Relaxed structures from a DFT study of SiBrCl3 adsorbed on Si-terminated C49-TiSi2(021) (axes a < c < b)

They can include metastable forms and reference structures, such as a clean host or a free molecule. Learned potentials proposed many of the starting structures, and made any amorphous part.

A slab (BrCl3Si61Ti30), relaxed in rev-vdW-DF2 with the first 50 atoms held:
95
Lattice="11.7086 0 0 -1.6479 11.592 0 0 0 27.5" pbc="T T F"
Si 1.822 2.099 6
Si 10.859 4.418 6
Si 8.188 6.736 6
Si 5.517 9.055 6
Si 2.845 11.373 6
Si 8.806 2.053 6.371
Si 6.135 4.371 6.371
Si 3.464 6.689 6.371
Si 0.793 9.008 6.371
Si 9.83 11.326 6.371
Ti 7.108 0.096 7.026
Ti 4.437 2.414 7.026
Ti 1.766 4.732 7.026
Ti -0.906 7.051 7.026
Ti 8.132 9.369 7.026
Ti 11.299 2.226 7.299
Ti 8.627 4.544 7.299
Ti 5.956 6.863 7.299
Ti 3.285 9.181 7.299
Ti 0.614 11.499 7.299
Si 9.6 0.269 7.954
Si 6.929 2.587 7.954
Si 4.258 4.906 7.954
Si 1.586 7.224 7.954
Si -1.085 9.543 7.954
Si 4.876 0.222 8.325
Si 2.205 2.541 8.325
Si -0.466 4.859 8.325
Si 8.571 7.177 8.325
Si 5.9 9.496 8.325
Si 0.732 0.844 9.162
Si 9.77 3.162 9.162
Si 7.098 5.481 9.162
Si 4.427 7.799 9.162
Si 1.756 10.117 9.162
Si 7.717 0.797 9.533
Si 5.045 3.115 9.533
Si 2.374 5.434 9.533
Si -0.297 7.752 9.533
Si 8.74 10.07 9.533
Ti 3.347 1.158 10.188
Ti 0.676 3.477 10.188
Ti 9.713 5.795 10.188
Ti 7.042 8.114 10.188
Ti 4.371 10.432 10.188
Ti 10.209 0.97 10.46
Ti 7.538 3.289 10.46
Ti 4.866 5.607 10.46
Ti 2.195 7.926 10.46
Ti -0.476 10.244 10.46
Si 5.843 1.337 11.135
Si 3.173 3.656 11.136
Si 0.501 5.975 11.136
Si 9.539 8.292 11.136
Si 6.869 10.61 11.134
Si 1.148 1.324 11.515
Si 10.186 3.643 11.516
Si 7.515 5.96 11.516
Si 4.845 8.279 11.516
Si 2.173 10.598 11.515
Si 8.716 1.948 12.327
Si 6.044 4.266 12.327
Si 3.373 6.585 12.328
Si 0.701 8.903 12.325
Si 9.739 11.222 12.327
Si 3.922 1.826 12.816
Si 1.253 4.146 12.81
Si 10.291 6.462 12.814
Si 7.62 8.78 12.812
Si 4.955 11.096 12.806
Ti 11.252 2.172 13.337
Ti 8.579 4.489 13.338
Ti 5.908 6.808 13.339
Ti 3.238 9.128 13.335
Ti 0.565 11.443 13.334
Ti 6.46 2.046 13.613
Ti 3.79 4.367 13.615
Ti 1.119 6.687 13.615
Ti 10.155 9.004 13.616
Ti 7.486 11.322 13.614
Si 4.798 0.119 14.347
Si 2.115 2.452 14.364
Si -0.548 4.765 14.367
Si 8.487 7.083 14.367
Si 5.819 9.402 14.368
Si 8.888 2.145 14.643
Si 6.214 4.46 14.644
Si 3.544 6.783 14.645
Si 0.871 9.102 14.641
Si 9.912 11.42 14.644
Cl 6.876 0.347 17.806
Br 3.49 1.135 17.831
Cl 3.015 9.458 17.768
Si 3.41 11.327 18.496
Cl 3.448 11.251 20.532

A slab (BrCl3Si61Ti30), relaxed in rev-vdW-DF2 with the first 50 atoms held:
95
Lattice="11.7086 0 0 -1.6479 11.592 0 0 0 27.5" pbc="T T F"
Si 1.822 2.099 6
Si 10.859 4.418 6
Si 8.188 6.736 6
Si 5.517 9.055 6
Si 2.845 11.373 6
Si 8.806 2.053 6.371
Si 6.135 4.371 6.371
Si 3.464 6.689 6.371
Si 0.793 9.008 6.371
Si 9.83 11.326 6.371
Ti 7.108 0.096 7.026
Ti 4.437 2.414 7.026
Ti 1.766 4.732 7.026
Ti -0.906 7.051 7.026
Ti 8.132 9.369 7.026
Ti 11.299 2.226 7.299
Ti 8.627 4.544 7.299
Ti 5.956 6.863 7.299
Ti 3.285 9.181 7.299
Ti 0.614 11.499 7.299
Si 9.6 0.269 7.954
Si 6.929 2.587 7.954
Si 4.258 4.906 7.954
Si 1.586 7.224 7.954
Si -1.085 9.543 7.954
Si 4.876 0.222 8.325
Si 2.205 2.541 8.325
Si -0.466 4.859 8.325
Si 8.571 7.177 8.325
Si 5.9 9.496 8.325
Si 0.732 0.844 9.162
Si 9.77 3.162 9.162
Si 7.098 5.481 9.162
Si 4.427 7.799 9.162
Si 1.756 10.117 9.162
Si 7.717 0.797 9.533
Si 5.045 3.115 9.533
Si 2.374 5.434 9.533
Si -0.297 7.752 9.533
Si 8.74 10.07 9.533
Ti 3.347 1.158 10.188
Ti 0.676 3.477 10.188
Ti 9.713 5.795 10.188
Ti 7.042 8.114 10.188
Ti 4.371 10.432 10.188
Ti 10.209 0.97 10.46
Ti 7.538 3.289 10.46
Ti 4.866 5.607 10.46
Ti 2.195 7.926 10.46
Ti -0.476 10.244 10.46
Si 5.843 1.337 11.136
Si 3.174 3.655 11.136
Si 0.502 5.974 11.136
Si 9.539 8.291 11.135
Si 6.867 10.612 11.134
Si 1.149 1.324 11.516
Si 10.186 3.641 11.515
Si 7.515 5.961 11.515
Si 4.843 8.28 11.516
Si 2.172 10.597 11.516
Si 8.716 1.948 12.327
Si 6.044 4.265 12.325
Si 3.373 6.585 12.327
Si 0.701 8.903 12.327
Si 9.739 11.222 12.327
Si 3.925 1.824 12.814
Si 1.256 4.143 12.811
Si 10.292 6.459 12.815
Si 7.617 8.786 12.806
Si 4.949 11.098 12.812
Ti 11.251 2.172 13.338
Ti 8.578 4.488 13.334
Ti 5.91 6.808 13.336
Ti 3.237 9.126 13.339
Ti 0.565 11.444 13.338
Ti 6.462 2.047 13.615
Ti 3.791 4.367 13.615
Ti 1.118 6.685 13.615
Ti 10.154 9.002 13.613
Ti 7.484 11.323 13.614
Si 8.479 7.086 14.347
Si 4.795 0.126 14.367
Si 2.123 2.446 14.367
Si -0.543 4.759 14.365
Si 5.818 9.403 14.368
Si 8.887 2.146 14.644
Si 6.217 4.461 14.642
Si 3.544 6.782 14.644
Si 0.87 9.099 14.644
Si 9.91 11.419 14.643
Cl 6.076 6.716 17.746
Br 9.412 5.754 17.841
Cl 8.41 9.084 17.81
Si 7.908 7.231 18.493
Cl 7.811 7.263 20.528

A slab (BrCl3Si61Ti30), relaxed in rev-vdW-DF2 with the first 50 atoms held:
95
Lattice="11.7086 0 0 -1.6479 11.592 0 0 0 27.5" pbc="T T F"
Si 1.822 2.099 6
Si 10.859 4.418 6
Si 8.188 6.736 6
Si 5.517 9.055 6
Si 2.845 11.373 6
Si 8.806 2.053 6.371
Si 6.135 4.371 6.371
Si 3.464 6.689 6.371
Si 0.793 9.008 6.371
Si 9.83 11.326 6.371
Ti 7.108 0.096 7.026
Ti 4.437 2.414 7.026
Ti 1.766 4.732 7.026
Ti -0.906 7.051 7.026
Ti 8.132 9.369 7.026
Ti 11.299 2.226 7.299
Ti 8.627 4.544 7.299
Ti 5.956 6.863 7.299
Ti 3.285 9.181 7.299
Ti 0.614 11.499 7.299
Si 9.6 0.269 7.954
Si 6.929 2.587 7.954
Si 4.258 4.906 7.954
Si 1.586 7.224 7.954
Si -1.085 9.543 7.954
Si 4.876 0.222 8.325
Si 2.205 2.541 8.325
Si -0.466 4.859 8.325
Si 8.571 7.177 8.325
Si 5.9 9.496 8.325
Si 0.732 0.844 9.162
Si 9.77 3.162 9.162
Si 7.098 5.481 9.162
Si 4.427 7.799 9.162
Si 1.756 10.117 9.162
Si 7.717 0.797 9.533
Si 5.045 3.115 9.533
Si 2.374 5.434 9.533
Si -0.297 7.752 9.533
Si 8.74 10.07 9.533
Ti 3.347 1.158 10.188
Ti 0.676 3.477 10.188
Ti 9.713 5.795 10.188
Ti 7.042 8.114 10.188
Ti 4.371 10.432 10.188
Ti 10.209 0.97 10.46
Ti 7.538 3.289 10.46
Ti 4.866 5.607 10.46
Ti 2.195 7.926 10.46
Ti -0.476 10.244 10.46
Si 5.844 1.338 11.136
Si 3.172 3.656 11.136
Si 0.502 5.973 11.136
Si 9.54 8.292 11.134
Si 6.866 10.611 11.135
Si 1.149 1.324 11.516
Si 10.186 3.642 11.516
Si 7.516 5.96 11.516
Si 4.844 8.28 11.515
Si 2.172 10.597 11.515
Si 8.716 1.947 12.327
Si 6.045 4.267 12.327
Si 3.373 6.585 12.325
Si 0.702 8.903 12.327
Si 9.74 11.222 12.327
Si 3.925 1.826 12.812
Si 1.254 4.143 12.814
Si 10.292 6.462 12.812
Si 7.626 8.778 12.807
Si 4.946 11.099 12.815
Ti 11.251 2.171 13.338
Ti 8.58 4.49 13.339
Ti 5.909 6.809 13.336
Ti 3.237 9.125 13.334
Ti 0.567 11.445 13.337
Ti 6.462 2.048 13.616
Ti 3.79 4.368 13.615
Ti 1.118 6.686 13.615
Ti 10.158 9.003 13.614
Ti 7.484 11.32 13.612
Si 5.822 9.393 14.347
Si 4.789 0.131 14.366
Si 2.123 2.446 14.367
Si -0.55 4.765 14.367
Si 8.492 7.083 14.367
Si 8.886 2.142 14.644
Si 6.216 4.463 14.644
Si 3.542 6.784 14.642
Si 0.874 9.101 14.644
Si 9.912 11.42 14.642
Cl 5.891 7.047 17.724
Cl 7.99 9.623 17.775
Br 4.573 10.258 17.875
Si 6.214 8.917 18.483
Cl 6.296 8.802 20.516

A slab (BrCl3Si61Ti30), relaxed in rev-vdW-DF2 with the first 50 atoms held:
95
Lattice="11.7086 0 0 -1.6479 11.592 0 0 0 27.5" pbc="T T F"
Si 1.822 2.099 6
Si 10.859 4.418 6
Si 8.188 6.736 6
Si 5.517 9.055 6
Si 2.845 11.373 6
Si 8.806 2.053 6.371
Si 6.135 4.371 6.371
Si 3.464 6.689 6.371
Si 0.793 9.008 6.371
Si 9.83 11.326 6.371
Ti 7.108 0.096 7.026
Ti 4.437 2.414 7.026
Ti 1.766 4.732 7.026
Ti -0.906 7.051 7.026
Ti 8.132 9.369 7.026
Ti 11.299 2.226 7.299
Ti 8.627 4.544 7.299
Ti 5.956 6.863 7.299
Ti 3.285 9.181 7.299
Ti 0.614 11.499 7.299
Si 9.6 0.269 7.954
Si 6.929 2.587 7.954
Si 4.258 4.906 7.954
Si 1.586 7.224 7.954
Si -1.085 9.543 7.954
Si 4.876 0.222 8.325
Si 2.205 2.541 8.325
Si -0.466 4.859 8.325
Si 8.571 7.177 8.325
Si 5.9 9.496 8.325
Si 0.732 0.844 9.162
Si 9.77 3.162 9.162
Si 7.098 5.481 9.162
Si 4.427 7.799 9.162
Si 1.756 10.117 9.162
Si 7.717 0.797 9.533
Si 5.045 3.115 9.533
Si 2.374 5.434 9.533
Si -0.297 7.752 9.533
Si 8.74 10.07 9.533
Ti 3.347 1.158 10.188
Ti 0.676 3.477 10.188
Ti 9.713 5.795 10.188
Ti 7.042 8.114 10.188
Ti 4.371 10.432 10.188
Ti 10.209 0.97 10.46
Ti 7.538 3.289 10.46
Ti 4.866 5.607 10.46
Ti 2.195 7.926 10.46
Ti -0.476 10.244 10.46
Si 5.845 1.336 11.134
Si 3.172 3.655 11.134
Si 0.501 5.974 11.135
Si 9.538 8.293 11.136
Si 6.868 10.61 11.136
Si 1.149 1.324 11.515
Si 10.185 3.642 11.515
Si 7.515 5.961 11.516
Si 4.843 8.279 11.516
Si 2.173 10.598 11.516
Si 8.716 1.948 12.327
Si 6.045 4.266 12.328
Si 3.373 6.584 12.327
Si 0.702 8.903 12.327
Si 9.739 11.222 12.325
Si 3.932 1.823 12.805
Si 1.251 4.144 12.814
Si 10.291 6.463 12.811
Si 7.62 8.78 12.814
Si 4.949 11.099 12.812
Ti 11.25 2.169 13.333
Ti 8.58 4.489 13.338
Ti 5.908 6.807 13.338
Ti 3.236 9.127 13.339
Ti 0.566 11.447 13.337
Ti 6.462 2.048 13.614
Ti 3.789 4.365 13.612
Ti 1.119 6.684 13.615
Ti 10.156 9.005 13.615
Ti 7.484 11.322 13.615
Si 2.128 2.437 14.346
Si 4.797 0.129 14.368
Si -0.553 4.769 14.365
Si 8.489 7.083 14.367
Si 5.816 9.402 14.367
Si 8.888 2.145 14.644
Si 6.216 4.463 14.644
Si 3.543 6.779 14.643
Si 0.873 9.099 14.643
Si 9.909 11.419 14.642
Cl 0.673 11.514 17.706
Br 0.479 2.865 17.814
Cl 3.956 2.814 17.869
Si 2.295 1.81 18.489
Cl 2.303 1.687 20.522

A slab (BrCl3Si61Ti30), relaxed in rev-vdW-DF2 with the first 50 atoms held:
95
Lattice="11.7086 0 0 -1.6479 11.592 0 0 0 27.5" pbc="T T F"
Si 1.822 2.099 6
Si 10.859 4.418 6
Si 8.188 6.736 6
Si 5.517 9.055 6
Si 2.845 11.373 6
Si 8.806 2.053 6.371
Si 6.135 4.371 6.371
Si 3.464 6.689 6.371
Si 0.793 9.008 6.371
Si 9.83 11.326 6.371
Ti 7.108 0.096 7.026
Ti 4.437 2.414 7.026
Ti 1.766 4.732 7.026
Ti -0.906 7.051 7.026
Ti 8.132 9.369 7.026
Ti 11.299 2.226 7.299
Ti 8.627 4.544 7.299
Ti 5.956 6.863 7.299
Ti 3.285 9.181 7.299
Ti 0.614 11.499 7.299
Si 9.6 0.269 7.954
Si 6.929 2.587 7.954
Si 4.258 4.906 7.954
Si 1.586 7.224 7.954
Si -1.085 9.543 7.954
Si 4.876 0.222 8.325
Si 2.205 2.541 8.325
Si -0.466 4.859 8.325
Si 8.571 7.177 8.325
Si 5.9 9.496 8.325
Si 0.732 0.844 9.162
Si 9.77 3.162 9.162
Si 7.098 5.481 9.162
Si 4.427 7.799 9.162
Si 1.756 10.117 9.162
Si 7.717 0.797 9.533
Si 5.045 3.115 9.533
Si 2.374 5.434 9.533
Si -0.297 7.752 9.533
Si 8.74 10.07 9.533
Ti 3.347 1.158 10.188
Ti 0.676 3.477 10.188
Ti 9.713 5.795 10.188
Ti 7.042 8.114 10.188
Ti 4.371 10.432 10.188
Ti 10.209 0.97 10.46
Ti 7.538 3.289 10.46
Ti 4.866 5.607 10.46
Ti 2.195 7.926 10.46
Ti -0.476 10.244 10.46
Si 5.844 1.338 11.136
Si 3.172 3.657 11.136
Si 0.501 5.974 11.136
Si 9.54 8.292 11.135
Si 6.866 10.611 11.135
Si 1.149 1.324 11.516
Si 10.186 3.642 11.516
Si 7.516 5.96 11.516
Si 4.844 8.279 11.515
Si 2.171 10.597 11.515
Si 8.715 1.947 12.327
Si 6.044 4.267 12.328
Si 3.372 6.584 12.325
Si 0.702 8.903 12.327
Si 9.739 11.221 12.327
Si 3.925 1.827 12.81
Si 1.254 4.143 12.814
Si 10.291 6.462 12.812
Si 7.626 8.778 12.807
Si 4.946 11.099 12.816
Ti 11.251 2.171 13.338
Ti 8.579 4.489 13.339
Ti 5.909 6.809 13.335
Ti 3.236 9.125 13.334
Ti 0.567 11.445 13.337
Ti 6.461 2.049 13.615
Ti 3.79 4.369 13.615
Ti 1.117 6.686 13.615
Ti 10.157 9.003 13.614
Ti 7.484 11.32 13.613
Si 5.821 9.392 14.348
Si 4.787 0.133 14.364
Si 2.123 2.446 14.367
Si -0.55 4.765 14.367
Si 8.491 7.083 14.368
Si 8.886 2.142 14.644
Si 6.216 4.465 14.645
Si 3.542 6.784 14.641
Si 0.874 9.101 14.644
Si 9.911 11.419 14.643
Cl 5.686 7.156 17.771
Cl 7.903 9.631 17.799
Br 4.519 10.428 17.832
Si 6.086 9.025 18.495
Cl 6.131 8.95 20.53
